Relaxed crystal structures

BaY2WTe6 (P-3m1), relaxed in r2SCAN:
{"group": "P-3m1", "cell": {"a": 4.852, "c": 16.094}, "sites": [["Ba", "1a", 0, 0, 0], ["Y", "2d", "1/3", "2/3", 0.2437], ["W", "1b", 0, 0, 0.5], ["Te", "2c", 0, 0, 0.3172], ["Te", "2d", "1/3", "2/3", 0.4468], ["Te", "2d", "1/3", "2/3", 0.8701]]}

BaY2WTe6 (Cm), relaxed in r2SCAN:
{"group": "Cm", "cell": {"a": 21.631, "b": 12.476, "c": 8.808, "beta": 108.47}, "sites": [["W", "2a", 0.0766, 0, 0], ["W", "4b", 0.9586, 0.1254, 0.0009], ["Y", "2a", 0.4363, 0, -0.0041], ["Y", "4b", 0.2692, 0.1632, -0.0081], ["Y", "2a", 0.7671, 0, -0.0076], ["Y", "4b", 0.6056, 0.165, 0.0003], ["Te", "2a", 0.028, 0, 0.2412], ["Te", "2a", 0.3564, 0, 0.2236], ["Te", "2a", 0.6908, 0, 0.2302], ["Te", "4b", 0.1747, 0.1481, 0.1942], ["Te", "4b", 0.8655, 0.1637, 0.1782], ["Te", "4b", 0.0155, 0.3056, 0.1967], ["Te", "2a", 0.8654, 0, 0.8032], ["Te", "4b", 0.0211, 0.155, 0.7867], ["Te", "2a", 0.1752, 0, 0.7855], ["Te", "4b", 0.8664, 0.3074, 0.7983], ["Te", "2a", 0.5189, 0, 0.7774], ["Te", "4b", 0.6852, 0.1703, 0.7709], ["Ba", "2a", 0.2757, 0, 0.518], ["Ba", "2a", 0.5908, 0, 0.4835], ["Ba", "2a", 0.9173, 0, 0.4837]]}

BaY2WTe6 (P-1), relaxed in r2SCAN:
{"group": "P-1", "cell": {"a": 9.318, "b": 9.242, "c": 34.213, "alpha": 87.73, "beta": 84.22, "gamma": 94.18}, "sites": [["W", "2i", 0.7753, 0.9017, 1.003], ["W", "2i", 0.0226, 0.6519, 1.0033], ["W", "2i", 0.2782, 0.4018, 1.0019], ["W", "2i", 0.5262, 0.1495, 1.0031], ["Te", "2i", 0.9563, 0.0909, 0.0436], ["Te", "2i", 0.2061, 0.8394, 0.0436], ["Te", "2i", 0.4538, 0.5911, 0.0432], ["Te", "2i", 0.7093, 0.3383, 0.0435], ["Te", "2i", 0.8267, 0.7152, 0.062], ["Te", "2i", 0.0797, 0.4641, 0.0611], ["Te", "2i", 0.3267, 0.2143, 0.0611], ["Te", "2i", 0.5774, 0.9646, 0.0619], ["Y", "2i", 0.5563, 0.1503, 0.5475], ["Y", "2i", 0.1068, 0.6307, 0.5463], ["Y", "2i", 0.617, 0.6201, 0.5466], ["Te", "2i", 0.3526, 0.3844, 0.5466], ["Te", "2i", 0.8396, 0.3744, 0.5434], ["Te", "2i", 0.3815, 0.8513, 0.5419], ["Te", "2i", 0.8767, 0.846, 0.5408], ["Y", "2i", 0.8307, 0.8517, 0.6299], ["Y", "2i", 0.4856, 1.1341, 0.7197], ["Te", "2i", 0.0415, 0.121, 0.6337], ["Te", "2i", 0.591, 0.0863, 0.6334], ["Te", "2i", 0.0605, 0.6118, 0.6337], ["Te", "2i", 0.6032, 0.5907, 0.634], ["Y", "2i", 0.0219, 0.0984, 0.7223], ["Y", "2i", 0.821, 0.3522, 0.636], ["Y", "2i", 0.036, 0.6066, 0.7228], ["Te", "2i", 0.2641, 0.3535, 0.7187], ["Te", "2i", 0.7879, 0.3307, 0.7253], ["Te", "2i", 0.2592, 0.8729, 0.7279], ["Te", "2i", 0.8032, 0.8298, 0.7197], ["Ba", "2i", 0.2441, 0.3491, 0.8181], ["Ba", "2i", 0.7219, 0.3233, 0.853], ["Ba", "2i", 0.224, 0.8406, 0.8326], ["Ba", "2i", 0.7201, 0.8229, 0.8153], ["Te", "2i", -0.0239, 0.0894, 0.8198], ["Te", "2i", 0.4956, 0.0995, 0.8084], ["Te", "2i", -0.0218, 0.5778, 0.8125], ["Te", "2i", 0.4669, 0.5836, 0.8581]]}

BaY2WTe6 (P21/m), relaxed in r2SCAN:
{"group": "P2_1/m", "cell": {"a": 13.753, "b": 4.492, "c": 37.349, "beta": 107.14}, "sites": [["Y", "2e", 0.4542, 0.25, 0.0443], ["Y", "2e", 0.0695, 0.25, 0.1846], ["Y", "2e", 0.7118, 0.25, 0.7215], ["Y", "2e", 0.6373, 0.25, 0.2714], ["Y", "2e", 0.298, 0.25, 0.8222], ["Y", "2e", 0.9002, 0.25, 0.95], ["Ba", "2e", 0.999, 0.25, 0.302], ["Ba", "2e", 0.6484, 0.25, 0.8473], ["Ba", "2e", 0.2005, 0.25, 0.9231], ["Te", "2e", 0.2636, 0.25, 0.0743], ["Te", "2e", 0.8285, 0.25, 0.155], ["Te", "2e", 0.466, 0.25, 0.6951], ["Te", "2e", 0.3012, 0.25, 0.2194], ["Te", "2e", 0.943, 0.25, 0.7606], ["Te", "2e", 0.6374, 0.25, 0.0128], ["Te", "2e", 0.7034, 0.25, 0.3587], ["Te", "2e", 0.447, 0.25, 0.9019], ["Te", "2e", 0.2644, 0.25, 0.3289], ["Te", "2e", 0.9242, 0.25, 0.8703], ["Te", "2e", 0.5572, 0.25, 0.188], ["Te", "2e", 0.2133, 0.25, 0.7349], ["Te", "2e", 0.9377, 0.25, 0.0349], ["Te", "2e", 0.841, 0.75, 0.394], ["Te", "2e", 0.0205, 0.75, 0.3787], ["Te", "2e", 0.492, 0.25, 0.4109], ["Te", "2e", 0.7177, 0.25, 0.5668], ["Te", "2e", 0.2855, 0.25, 0.5225], ["W", "2e", 0.5017, 0.25, 0.5422], ["W", "2e", 0.5997, 0.25, 0.49], ["W", "2e", 0.3969, 0.25, 0.4688]]}

BaY2WTe6 (Pm), relaxed in r2SCAN:
{"group": "Pm", "cell": {"a": 9.157, "b": 4.492, "c": 52.69, "beta": 90.38}, "sites": [["Y", "1a", 0, 0, 0], ["Y", "1b", 0.2106, 0.5, 0.0611], ["Y", "1a", 0.433, 0, 0.1216], ["Y", "1b", 0.6271, 0.5, 0.186], ["Y", "1a", 0.8049, 0, 0.2497], ["Y", "1b", 0.0408, 0.5, 0.3216], ["Y", "1b", 0.7855, 0.5, 0.9391], ["Y", "1a", 0.56, 0, 0.8792], ["Y", "1b", 0.3688, 0.5, 0.8145], ["Y", "1a", 0.2077, 0, 0.7503], ["Y", "1b", 0.9672, 0.5, 0.678], ["Y", "1b", 0.4783, 0.5, 0.6735], ["Ba", "1a", 0.5, 0, 0.0005], ["Ba", "1a", 0.9338, 0, 0.126], ["Ba", "1a", 0.2792, 0, 0.2398], ["Ba", "1b", 0.5327, 0.5, 0.3212], ["Ba", "1a", 0.0583, 0, 0.8742], ["Ba", "1a", 0.7312, 0, 0.7614], ["Te", "1b", 0.2254, 0.5, 0.0019], ["Te", "1b", 0.7741, 0.5, 0.9979], ["Te", "1a", 0.4461, 0, 0.0643], ["Te", "1a", 0.9788, 0, 0.0582], ["Te", "1b", 0.6585, 0.5, 0.1264], ["Te", "1b", 0.2054, 0.5, 0.1197], ["Te", "1a", 0.8589, 0, 0.1914], ["Te", "1a", 0.3979, 0, 0.1786], ["Te", "1b", 0.0237, 0.5, 0.2568], ["Te", "1b", 0.5702, 0.5, 0.2448], ["Te", "1a", 0.2616, 0, 0.3053], ["Te", "1a", 0.8076, 0, 0.307], ["Te", "1a", 0.5491, 0, 0.9361], ["Te", "1a", 0.0172, 0, 0.9414], ["Te", "1b", 0.3339, 0.5, 0.8738], ["Te", "1b", 0.7873, 0.5, 0.8803], ["Te", "1a", 0.1337, 0, 0.8076], ["Te", "1a", 0.5966, 0, 0.8219], ["Te", "1b", 0.9851, 0.5, 0.7395], ["Te", "1b", 0.4382, 0.5, 0.7569], ["Te", "1a", 0.7081, 0, 0.6952], ["Te", "1a", 0.2404, 0, 0.6934], ["Te", "1a", 0.0346, 0, 0.3726], ["Te", "1a", 0.5359, 0, 0.3757], ["Te", "1b", 0.2785, 0.5, 0.3727], ["Te", "1b", 0.7895, 0.5, 0.3736], ["Te", "1a", 0.9716, 0, 0.6322], ["Te", "1a", 0.472, 0, 0.6293], ["Te", "1b", 0.2163, 0.5, 0.6308], ["Te", "1b", 0.7272, 0.5, 0.6306], ["Te", "1a", 0.7211, 0, 0.5185], ["Te", "1a", 0.1191, 0, 0.5454], ["Te", "1a", 0.2834, 0, 0.4411], ["Te", "1b", 0.0294, 0.5, 0.4843], ["Te", "1b", 0.6313, 0.5, 0.4574], ["Te", "1b", 0.4672, 0.5, 0.5618], ["W", "1a", 0.4171, 0, 0.5298], ["W", "1a", 0.2118, 0, 0.4937], ["W", "1a", 0.4956, 0, 0.4808], ["W", "1b", 0.3333, 0.5, 0.473], ["W", "1b", 0.5384, 0.5, 0.5092], ["W", "1b", 0.2549, 0.5, 0.522]]}

BaY2WTe6 (P63/m), relaxed in r2SCAN:
{"group": "P6_3/m", "cell": {"a": 23.974, "c": 4.555}, "sites": [["Y", "6h", 0.2755, 0.9113, 0.25], ["Y", "6h", 0.4361, 0.9032, 0.75], ["Ba", "6h", 0.4087, 0.128, 0.25], ["Te", "6h", 0.2997, 1.0143, 0.75], ["Te", "6h", 0.1222, 0.8396, 0.25], ["Te", "6h", 0.4221, 0.9852, 0.25], ["Te", "6h", 0.2873, 0.8356, 0.75], ["Te", "6h", 0.4662, 0.8374, 0.25], ["Te", "6h", 0.1353, -0.0021, 0.25], ["W", "6h", 0.064, -0.0007, 0.75]]}

BaY2Te4 (P2/m), no spin, relaxed in r2SCAN:
{"group": "P2/m", "cell": {"a": 9.567, "b": 4.51, "c": 7.583, "beta": 122.15}, "sites": [["Y", "1a", 0, 0, 0], ["Y", "1f", 0, 0.5, 0.5], ["Ba", "1d", 0.5, 0, 0], ["Te", "2n", 0.7822, 0.5, 0.0141], ["Te", "2m", 0.788, 0, 0.5266]]}

BaY2WTe6 (P-1), relaxed in r2SCAN:
{"group": "P-1", "cell": {"a": 13.67, "b": 4.501, "c": 36.328, "alpha": 90.12, "beta": 100.58, "gamma": 90.44}, "sites": [["Y", "2i", 0.4403, 0.2508, 0.0445], ["Y", "2i", 0.0092, 0.2579, 0.1817], ["Y", "2i", 0.7893, 0.2478, 0.7246], ["Y", "2i", 0.5614, 0.2576, 0.2815], ["Y", "2i", 0.3575, 0.2443, 0.8207], ["Y", "2i", 0.914, 0.2486, 0.9508], ["Ba", "2i", 0.8958, 0.272, 0.2919], ["Ba", "2i", 0.6888, 0.2478, 0.8469], ["Ba", "2i", 0.2253, 0.2473, 0.9223], ["Te", "2i", 0.2414, 0.2534, 0.0749], ["Te", "2i", 0.7778, 0.2565, 0.1554], ["Te", "2i", 0.565, 0.2458, 0.6961], ["Te", "2i", 0.2295, 0.2504, 0.2186], ["Te", "2i", 1.0106, 0.2394, 0.7628], ["Te", "2i", 0.6338, 0.2517, 0.0128], ["Te", "2i", 0.6989, 0.2163, 0.3656], ["Te", "2i", 0.4801, 0.2467, 0.901], ["Te", "2i", 0.1681, 0.2292, 0.3331], ["Te", "2i", 0.9626, 0.2437, 0.8716], ["Te", "2i", 0.5009, 0.2539, 0.1949], ["Te", "2i", 0.2941, 0.2388, 0.7355], ["Te", "2i", 0.9274, 0.2492, 0.0354], ["Te", "2i", 0.8985, 0.2641, 0.3902], ["Te", "2i", 0.0224, -0.1899, 0.3616], ["Te", "2i", 0.4882, 0.2483, 0.4083], ["Te", "2i", 0.717, 0.2564, 0.5565], ["Te", "2i", 0.2945, 0.2453, 0.5354], ["W", "2i", 0.505, 0.2507, 0.5433], ["W", "2i", 0.5968, 0.252, 0.4834], ["W", "2i", 0.3993, 0.2471, 0.4741]]}

BaY2WTe6 (P21/m), relaxed in r2SCAN:
{"group": "P2_1/m", "cell": {"a": 13.662, "b": 4.508, "c": 36.355, "beta": 100.49}, "sites": [["Ba", "2e", 0.1067, 0.25, 0.2073], ["Ba", "2e", 0.3116, 0.25, 0.6529], ["Ba", "2e", 0.7754, 0.25, 0.5776], ["Y", "2e", 0.0857, 0.25, 0.5494], ["Y", "2e", 0.2137, 0.25, 0.775], ["Y", "2e", 0.434, 0.25, 0.2189], ["Y", "2e", 0.5606, 0.25, 0.456], ["Y", "2e", 0.6409, 0.25, 0.6778], ["Y", "2e", 0.9909, 0.25, 0.3176], ["W", "2e", 0.4047, 0.25, 0.0169], ["W", "2e", 0.4926, 0.25, 0.957], ["W", "2e", 0.6024, 0.25, 0.0256], ["Te", "2e", 0.0376, 0.25, 0.629], ["Te", "2e", 0.0725, 0.25, 0.4648], ["Te", "2e", 0.2216, 0.25, 0.3449], ["Te", "2e", 0.2677, 0.25, 0.1396], ["Te", "2e", 0.2802, 0.25, 0.9449], ["Te", "2e", 0.3658, 0.25, 0.4869], ["Te", "2e", 0.438, 0.25, 0.8028], ["Te", "2e", 0.4996, 0.25, 0.3056], ["Te", "2e", 0.5166, 0.25, 0.0914], ["Te", "2e", 0.5187, 0.25, 0.5981], ["Te", "2e", 0.7035, 0.25, 0.9633], ["Te", "2e", 0.7061, 0.25, 0.7618], ["Te", "2e", 0.7591, 0.25, 0.4251], ["Te", "2e", 0.7698, 0.25, 0.2813], ["Te", "2e", 0.8112, 0.25, 0.1663], ["Te", "2e", 0.8839, 0.25, 0.8687], ["Te", "2e", 0.9488, 0.25, 0.1184], ["Te", "2e", 0.9917, 0.25, 0.7386]]}

BaY2WTe6 (P21/m), relaxed in r2SCAN:
{"group": "P2_1/m", "cell": {"a": 16.305, "b": 4.492, "c": 29.687, "beta": 77.47}, "sites": [["Y", "2e", 0.0187, 0.25, 0.2064], ["Y", "2e", 0.2007, 0.25, 0.7299], ["Y", "2e", 0.4162, 0.25, 0.9644], ["Y", "2e", 0.5318, 0.25, 0.2014], ["Y", "2e", 0.713, 0.25, 0.7326], ["Y", "2e", 0.903, 0.25, 0.9684], ["Ba", "2e", 0.7163, 0.25, 0.8845], ["Ba", "2e", 0.7897, 0.25, 0.1216], ["Ba", "2e", 0.5327, 0.25, 0.3489], ["Te", "2e", 0.1196, 0.25, 0.1011], ["Te", "2e", 0.688, 0.75, 0.3798], ["Te", "2e", 0.2851, 0.25, 0.3388], ["Te", "2e", 0.3849, 0.25, 0.8649], ["Te", "2e", 0.4501, 0.25, 0.0621], ["Te", "2e", 0.8982, 0.25, 0.3025], ["Te", "2e", 0.0907, 0.25, 0.8244], ["Te", "2e", 0.6888, 0.25, 0.2439], ["Te", "2e", 0.871, 0.25, 0.7712], ["Te", "2e", 0.7124, 0.25, 0.0092], ["Te", "2e", 0.3458, 0.25, 0.1957], ["Te", "2e", 0.5249, 0.25, 0.728], ["Te", "2e", 0.0934, 0.25, 0.9597], ["Te", "2e", 0.4088, 0.75, 0.4257], ["Te", "2e", 0.5551, 0.75, 0.4545], ["Te", "2e", 0.199, 0.25, 0.4396], ["Te", "2e", 0.9556, 0.25, 0.6146], ["Te", "2e", 0.8464, 0.25, 0.445], ["W", "2e", 0.0704, 0.25, 0.5285], ["W", "2e", 0.9064, 0.25, 0.528], ["W", "2e", 0.0221, 0.25, 0.447]]}

BaY2WTe6 (P-1), relaxed in r2SCAN:
{"group": "P-1", "cell": {"a": 9.458, "b": 9.04, "c": 34.408, "alpha": 90.62, "beta": 92.04, "gamma": 91.23}, "sites": [["W", "2i", 0.8473, 0.9734, 0.9979], ["W", "2i", 0.0973, 0.722, 0.9974], ["W", "2i", 0.3455, 0.4746, 0.998], ["W", "2i", 0.5962, 0.2237, 0.9978], ["Te", "2i", 0.9871, 0.1003, 0.0608], ["Te", "2i", 0.2367, 0.8497, 0.0605], ["Te", "2i", 0.4877, 0.6002, 0.0608], ["Te", "2i", 0.7359, 0.3498, 0.061], ["Te", "2i", 0.8521, 0.719, 0.0431], ["Te", "2i", 0.1031, 0.4729, 0.0445], ["Te", "2i", 0.3519, 0.2205, 0.0436], ["Te", "2i", 0.6029, 0.9715, 0.0441], ["Y", "2i", 0.1131, 0.1323, 0.5478], ["Y", "2i", 0.1134, 0.6335, 0.5478], ["Ba", "2i", 0.6125, 0.1328, 0.5472], ["Te", "2i", 0.3384, 0.3899, 0.5526], ["Te", "2i", 0.3399, 0.8838, 0.5533], ["Te", "2i", 0.8865, 0.3819, 0.5422], ["Te", "2i", 0.8871, 0.8757, 0.5425], ["Y", "2i", 0.3388, 0.3976, 0.6426], ["Y", "2i", 0.3386, 0.9002, 0.644], ["Ba", "2i", 0.838, 0.4011, 0.6412], ["Te", "2i", 0.5657, 0.1496, 0.6472], ["Te", "2i", 0.563, 0.6555, 0.6478], ["Te", "2i", 0.1127, 0.1417, 0.6381], ["Te", "2i", 0.1132, 0.6481, 0.6377], ["Y", "2i", 0.5665, 0.163, 0.738], ["Y", "2i", 0.5661, 0.6606, 0.7375], ["Ba", "2i", 0.0744, 0.662, 0.7379], ["Te", "2i", 0.7972, 0.4125, 0.7401], ["Te", "2i", 0.7943, 0.9168, 0.7355], ["Te", "2i", 0.3435, 0.4046, 0.7332], ["Te", "2i", 0.3433, 0.9123, 0.7356], ["Y", "2i", 0.8143, 0.421, 0.8274], ["Y", "2i", 0.8081, 0.9244, 0.8214], ["Ba", "2i", 0.3051, 0.9362, 0.8417], ["Te", "2i", 1.0178, 0.1733, 0.8425], ["Te", "2i", 1.0265, 0.6797, 0.8355], ["Te", "2i", 0.5849, 0.1725, 0.8272], ["Te", "2i", 0.5855, 0.6701, 0.8292]]}

BaY2WTe6 (P21/m), relaxed in r2SCAN+rVV10:
{"group": "P2_1/m", "cell": {"a": 13.562, "b": 4.487, "c": 35.486, "beta": 100.72}, "sites": [["Ba", "2e", 0.1003, 0.25, 0.2009], ["Ba", "2e", 0.314, 0.25, 0.656], ["Ba", "2e", 0.7766, 0.25, 0.5791], ["Y", "2e", 0.0875, 0.25, 0.5501], ["Y", "2e", 0.2152, 0.25, 0.78], ["Y", "2e", 0.4293, 0.25, 0.2131], ["Y", "2e", 0.5593, 0.25, 0.4551], ["Y", "2e", 0.6444, 0.25, 0.6817], ["Y", "2e", 0.9885, 0.25, 0.3144], ["W", "2e", 0.4009, 0.25, 0.0154], ["W", "2e", 0.4979, 0.25, 0.9559], ["W", "2e", 0.601, 0.25, 0.0276], ["Te", "2e", 0.0399, 0.25, 0.6312], ["Te", "2e", 0.0719, 0.25, 0.4636], ["Te", "2e", 0.2195, 0.25, 0.3422], ["Te", "2e", 0.2636, 0.25, 0.1322], ["Te", "2e", 0.284, 0.25, 0.9402], ["Te", "2e", 0.3643, 0.25, 0.4869], ["Te", "2e", 0.4404, 0.25, 0.8079], ["Te", "2e", 0.497, 0.25, 0.3016], ["Te", "2e", 0.507, 0.25, 0.0929], ["Te", "2e", 0.5208, 0.25, 0.6003], ["Te", "2e", 0.7109, 0.25, 0.9664], ["Te", "2e", 0.7116, 0.25, 0.7676], ["Te", "2e", 0.7572, 0.25, 0.4233], ["Te", "2e", 0.7662, 0.25, 0.2771], ["Te", "2e", 0.8098, 0.25, 0.1604], ["Te", "2e", 0.8896, 0.25, 0.8767], ["Te", "2e", 0.9435, 0.25, 0.1096], ["Te", "2e", 0.9923, 0.25, 0.7427]]}

BaY2WTe6 (P-1), relaxed in r2SCAN:
{"group": "P-1", "cell": {"a": 7.476, "b": 7.565, "c": 28.467, "alpha": 89.02, "beta": 88.15, "gamma": 61}, "sites": [["Ba", "2i", 0.0435, 0.1554, 0.4353], ["Ba", "2i", 0.4296, 0.1608, 0.1447], ["Y", "2i", 0.074, 0.4892, 0.2879], ["Y", "2i", 0.2663, 0.8377, 0.7121], ["Y", "2i", 0.3923, 0.509, 0.426], ["Y", "2i", 0.4043, 0.8318, 0.2883], ["W", "2i", 0.0748, 0.7574, 0.9959], ["W", "2i", 0.4817, 0.6982, 0.0021], ["Te", "2i", 0.0358, 0.3816, 0.5407], ["Te", "2i", 0.067, 0.8196, 0.3522], ["Te", "2i", 0.0777, 0.1592, 0.2279], ["Te", "2i", 0.1415, 0.4274, 0.0508], ["Te", "2i", 0.1652, 0.9298, 0.0657], ["Te", "2i", 0.249, 0.1765, 0.7716], ["Te", "2i", 0.2812, 0.5034, 0.648], ["Te", "2i", 0.3199, 0.089, 0.9556], ["Te", "2i", 0.3581, 0.5721, 0.9265], ["Te", "2i", 0.3905, 0.7943, 0.5016], ["Te", "2i", 0.3975, 0.1686, 0.3547], ["Te", "2i", 0.413, 0.4977, 0.228]]}

BaY2WTe6 (P21/m), relaxed in r2SCAN+rVV10:
{"group": "P2_1/m", "cell": {"a": 11.326, "b": 4.442, "c": 13.628, "beta": 107.46}, "sites": [["Ba", "2e", 0.0484, 0.25, 0.179], ["Y", "2e", 0.4831, 0.25, 0.3491], ["Y", "2e", 0.6424, 0.25, 0.956], ["W", "2e", 0.0841, 0.25, 0.5072], ["Te", "2e", 0.1662, 0.25, 0.9642], ["Te", "2e", 0.3501, 0.25, 0.5262], ["Te", "2e", 0.5482, 0.25, 0.1438], ["Te", "2e", 0.6984, 0.25, 0.751], ["Te", "2e", 0.8572, 0.25, 0.3556], ["Te", "2e", 0.9217, 0.25, 0.618]]}
